Relaxed point defects in Cu2In2Te3S (C2)

Each is one defect in a periodic cell, named by the atoms that it adds and removes. Nearby atoms may have rearranged, and its site needn't be the most stable one. Unless it was free, the lattice is the bulk crystal's, which may come from another functional.

One interstitial Ni atom (Cu12In12NiS6Te18, charge +2, atomic moments summing to 1.8 μB), loosely relaxed in HSE06:
49
Lattice="4.0408 -9.0208 5.3941 4.0408 9.0208 5.3941 -5.3911 0 10.8094" pbc="T T T"
Te 1.183 -1.631 4.203
Te 1.235 4.371 4.228
Cu -0.734 0.077 4.452
Te 4.02 1.542 5.378
Cu 2.12 -2.917 6.207
Cu 2.081 3.035 6.283
Te 0.084 1.412 6.504
In 4.586 -6.216 7.448
In 4.628 -0.224 7.449
In 4.615 5.763 7.435
S 2.659 -7.72 8.041
S 2.701 -1.741 8.073
S 2.687 4.278 8.104
In 0.736 -0.276 8.571
In 0.744 -6.252 8.747
In 0.745 5.757 8.71
Te 5.237 1.375 9.632
Te -1.464 4.363 9.646
Te -1.451 -1.575 9.705
Cu 3.311 -3.003 9.886
Cu -3.468 0.03 9.88
Cu 3.226 2.994 9.945
Te 1.316 7.659 10.706
Te 1.344 -4.461 10.792
Te 1.276 1.411 10.781
Cu 6.107 0.001 11.644
Cu -0.628 -3.032 11.7
Cu -0.729 2.927 11.689
Te 4.154 -1.666 11.931
Te -2.679 1.332 11.966
Ni 1.636 3.669 12.008
Te 4.156 4.403 11.966
In 1.99 6.075 12.843
In 1.905 -6.234 12.871
In 1.945 -0.31 12.899
S -0.035 -7.716 13.486
S -0.029 -1.744 13.491
S 0.002 4.263 13.459
In -1.992 -6.238 14.114
In -1.965 -0.252 14.139
In -1.985 5.805 14.078
Te 2.555 1.37 15.016
Cu 0.6 -3.002 15.295
Cu 0.586 3.012 15.284
Te -1.365 -4.458 16.173
Te -1.362 7.543 16.169
Cu 3.39 0.052 17.082
Te 1.443 -1.619 17.31
Te 1.433 4.364 17.318

One interstitial Ni atom (Cu12In12NiS6Te18, charge +1, atomic moments summing to 1 μB), loosely relaxed in HSE06:
49
Lattice="4.0408 -9.0208 5.3941 4.0408 9.0208 5.3941 -5.3911 0 10.8094" pbc="T T T"
Te 1.195 -1.617 4.194
Te 1.255 4.372 4.222
Cu -0.731 0.077 4.455
Te 4.01 -4.467 5.373
Te 4.02 1.539 5.376
Cu 2.112 -2.909 6.207
Cu 2.079 3.036 6.291
Te 0.074 1.412 6.514
In 4.602 -6.224 7.447
In 4.622 -0.229 7.441
In 4.609 5.761 7.441
S 2.673 -7.722 8.035
S 2.694 -1.735 8.076
S 2.682 4.282 8.116
In 0.738 -0.268 8.58
In 0.758 -6.271 8.735
In 0.741 5.753 8.712
Te 5.238 1.366 9.626
Te -1.462 4.364 9.642
Te -1.438 -1.575 9.696
Cu 3.31 -3.013 9.883
Cu -3.47 0.026 9.888
Cu 3.236 2.987 9.963
Te 1.3 7.665 10.696
Te 1.345 -4.479 10.782
Te 1.284 1.42 10.791
Cu 6.1 -0.003 11.642
Cu -0.626 -3.043 11.692
Cu -0.711 2.926 11.687
Te 4.141 -1.666 11.934
Te -2.666 1.332 11.968
Ni 1.664 3.683 12.01
Te 4.145 4.403 11.973
In 1.974 6.091 12.829
In 1.899 -6.243 12.875
In 1.938 -0.318 12.909
S -0.04 -7.712 13.494
S -0.034 -1.747 13.488
S 0.012 4.275 13.459
In -1.994 -6.241 14.117
In -1.956 -0.249 14.137
In -1.979 5.808 14.069
Te 2.559 1.385 15.001
Cu 0.593 -3.01 15.295
Cu 0.581 3.016 15.284
Te -1.36 7.535 16.17
Cu 3.374 0.07 17.077
Te 1.43 -1.613 17.31
Te 1.42 4.366 17.327

One interstitial Ni atom (Cu12In12NiS6Te18), loosely relaxed in HSE06:
49
Lattice="4.0408 -9.0208 5.3941 4.0408 9.0208 5.3941 -5.3911 0 10.8094" pbc="T T T"
Te 1.263 -1.695 4.218
Te 1.212 4.324 4.357
Cu -0.692 -0.016 4.492
Te 4.05 1.508 5.422
Cu 2.08 -2.978 6.334
Cu 2.085 2.963 6.372
Te 0.102 1.311 6.588
In 4.642 5.752 7.412
In 4.653 -6.222 7.546
In 4.636 -0.292 7.492
S 2.721 -7.778 8.085
S 2.718 4.28 8.127
S 2.684 -1.737 8.151
In 0.787 -6.316 8.744
In 0.783 5.767 8.734
In 0.744 -0.252 8.782
Te -1.463 -1.669 9.638
Te 5.281 1.345 9.638
Te -1.481 4.395 9.586
Cu 3.298 -3.014 9.947
Cu -3.474 -0.06 9.932
Cu 3.29 2.992 9.94
Te 1.354 -4.537 10.823
Te 1.26 1.606 10.81
Te 1.395 7.5 10.826
Cu -0.628 -3.062 11.639
Cu 6.152 -0.025 11.669
Cu -0.815 3.151 11.766
Te 4.139 -1.641 11.976
Te -2.655 1.355 11.966
Te 4.205 4.321 11.982
In 1.954 -0.182 12.832
In 1.926 -6.341 12.885
In 2.002 5.712 12.884
S -0.043 -1.636 13.339
S -0.02 -7.794 13.525
S 0.126 4.196 13.569
In -1.962 5.552 14.015
In -1.97 -0.225 14.135
In -1.922 -6.276 14.2
Cu 0.578 -2.858 15.058
Te 2.647 1.29 15.066
Cu 0.683 2.926 15.377
Te -1.399 7.431 16.099
Te -1.305 -4.446 16.248
Ni 1.101 -4.162 17.028
Cu 3.48 -0.083 17.118
Te 1.422 -1.681 17.304
Te 1.467 4.318 17.411

One interstitial Ni atom (Cu12In12NiS6Te18, charge +4), loosely relaxed in HSE06:
49
Lattice="4.0408 -9.0208 5.3941 4.0408 9.0208 5.3941 -5.3911 0 10.8094" pbc="T T T"
Te 1.187 -1.675 4.238
Te 1.365 4.261 4.285
Cu -0.747 0.016 4.496
Te 4.042 1.525 5.406
Te 4.069 7.602 5.438
Cu 2.044 -3.01 6.27
Cu 2.076 2.925 6.426
Te 0.115 1.305 6.552
In 4.504 -6.158 7.389
In 4.631 -0.252 7.492
In 4.648 5.735 7.456
S 2.683 -7.728 8.094
S 2.718 -1.799 8.082
S 2.696 4.285 8.115
In 0.726 -6.236 8.719
In 0.767 -0.304 8.728
In 0.741 5.769 8.734
Te -1.489 -1.642 9.7
Te 5.269 1.353 9.66
Te -1.446 4.332 9.674
Cu 3.329 -3.046 9.888
Cu -3.428 0.022 9.864
Cu 3.322 3.001 9.889
Te 1.354 -4.466 10.787
Te 1.38 1.504 10.785
Te 1.322 7.589 10.78
Cu -0.615 -3.035 11.694
Cu 6.129 0.009 11.687
Cu -0.585 2.887 11.686
Te 4.193 -1.702 11.897
Te 4.112 4.378 11.94
Te -2.58 1.32 12.029
In 1.954 -0.301 12.846
In 1.967 -6.239 12.862
In 1.913 5.821 12.861
S 0.014 -7.723 13.491
S 0.004 -1.773 13.491
Ni -2.214 3.351 13.533
S -0.083 4.207 13.505
In -1.966 -6.276 14.09
In -1.971 5.972 14.118
In -1.925 -0.332 14.207
Te 2.573 1.326 15.014
Cu 0.647 -3.032 15.282
Cu 0.612 2.972 15.277
Te -1.378 -4.426 16.118
Cu 3.42 0.049 17.09
Te 1.461 -1.598 17.289
Te 1.458 4.333 17.295
